Relaxed surfaces of SrCl2F4 (Fddd)

Miller indices refer to the conventional cell with roughly a = 11.8 Å, b = 10.6 Å, c = 7.5 Å. A slab's termination, or an adsorbate's site, needn't be the most stable one. Unless it was free, the lattice is the bulk crystal's, which may come from another functional.

A (110) slab (12 Cl, 24 F and 6 Sr atoms), relaxed in r2SCAN:
42
Lattice="7.4208 0 0 0 8.1052 0 0 0 26.4824" pbc="T T F"
F 5.667 3.701 7.844
F 7.319 7.753 7.844
Cl 7.397 3.268 8.017
Cl 5.589 7.32 8.017
F 1.925 2.783 8.344
F 3.641 6.835 8.344
Sr 1.891 0.392 9.232
Sr 3.674 4.445 9.232
F 3.827 1.95 9.853
F 1.739 6.002 9.853
Cl 5.616 1.602 10.321
Cl 7.37 5.654 10.321
F 7.404 1.18 10.728
F 5.582 5.233 10.728
F 3.624 4.034 11.729
F 1.942 8.087 11.729
Cl 1.836 3.598 12.136
Cl 3.73 7.65 12.136
F 0.061 3.243 12.613
F 5.505 7.295 12.613
Sr 0.014 0.759 13.241
Sr 5.551 4.811 13.241
F 5.505 2.327 13.869
F 0.061 6.38 13.869
Cl 3.73 1.972 14.347
Cl 1.836 6.025 14.347
F 1.942 1.536 14.753
F 3.624 5.589 14.753
F 7.404 0.337 15.755
F 5.582 4.39 15.755
Cl 7.37 3.968 16.162
Cl 5.616 8.021 16.162
F 1.739 3.62 16.63
F 3.827 7.673 16.63
Sr 1.891 1.125 17.25
Sr 3.674 5.178 17.25
F 3.641 2.787 18.139
F 1.925 6.84 18.139
Cl 5.589 2.302 18.465
Cl 7.397 6.355 18.465
F 7.319 1.869 18.638
F 5.667 5.922 18.638

A (210) slab (16 Cl, 32 F and 8 Sr atoms), relaxed in r2SCAN:
56
Lattice="7.4208 0 0 -3.7104 12.4503 0 0 0 25.3225" pbc="T T F"
F -2.739 10.652 6.835
F 5.518 2.656 7.49
Cl 3.594 9.318 7.74
Cl -0.172 2.408 7.76
F 1.784 2.063 8.198
F 2.568 8.09 8.615
Sr -2.216 12.083 8.562
F 3.774 0.555 8.72
F -0.025 6.431 9.013
Cl -1.737 6.019 9.104
Sr 3.777 3.089 9.29
F 3.707 5.486 9.338
Cl 1.69 12.379 9.372
F 3.326 11.763 10.048
F -1.885 10.465 10.419
F 1.824 4.195 10.557
Sr 1.971 6.786 10.569
Cl -0.061 9.86 10.664
Cl 0.058 3.718 10.787
F 5.649 3.169 10.94
F 1.67 9.335 11.003
F 3.629 1.666 11.384
Cl 1.875 1.116 11.783
F 3.769 8.024 11.797
Cl -1.812 7.471 12.127
Sr 3.696 10.472 12.178
F 0.147 0.617 12.318
F -0.084 6.923 12.355
F 1.939 5.566 12.967
F 1.708 11.872 13.005
Sr 5.58 2.018 13.144
Cl 3.667 5.019 13.196
F 5.507 4.465 13.526
Cl -0.02 11.373 13.539
F -1.774 10.823 13.939
F 0.185 3.154 14.319
F 3.627 9.321 14.382
Cl 1.797 8.772 14.535
Cl 1.916 2.629 14.659
Sr -0.115 5.703 14.753
F 0.031 8.294 14.766
F 3.74 2.024 14.903
F 5.95 0.727 15.275
Cl 0.166 0.11 15.95
F -1.852 7.004 15.985
Sr -1.922 9.401 16.033
Cl 3.592 6.47 16.219
F 1.88 6.059 16.309
F -1.919 11.934 16.603
F -0.713 4.399 16.707
Sr 4.071 0.406 16.761
F 0.071 10.426 17.124
Cl 5.681 3.171 17.583
Cl 2.027 10.082 17.563
F 3.757 9.833 17.833
F 4.594 1.837 18.488
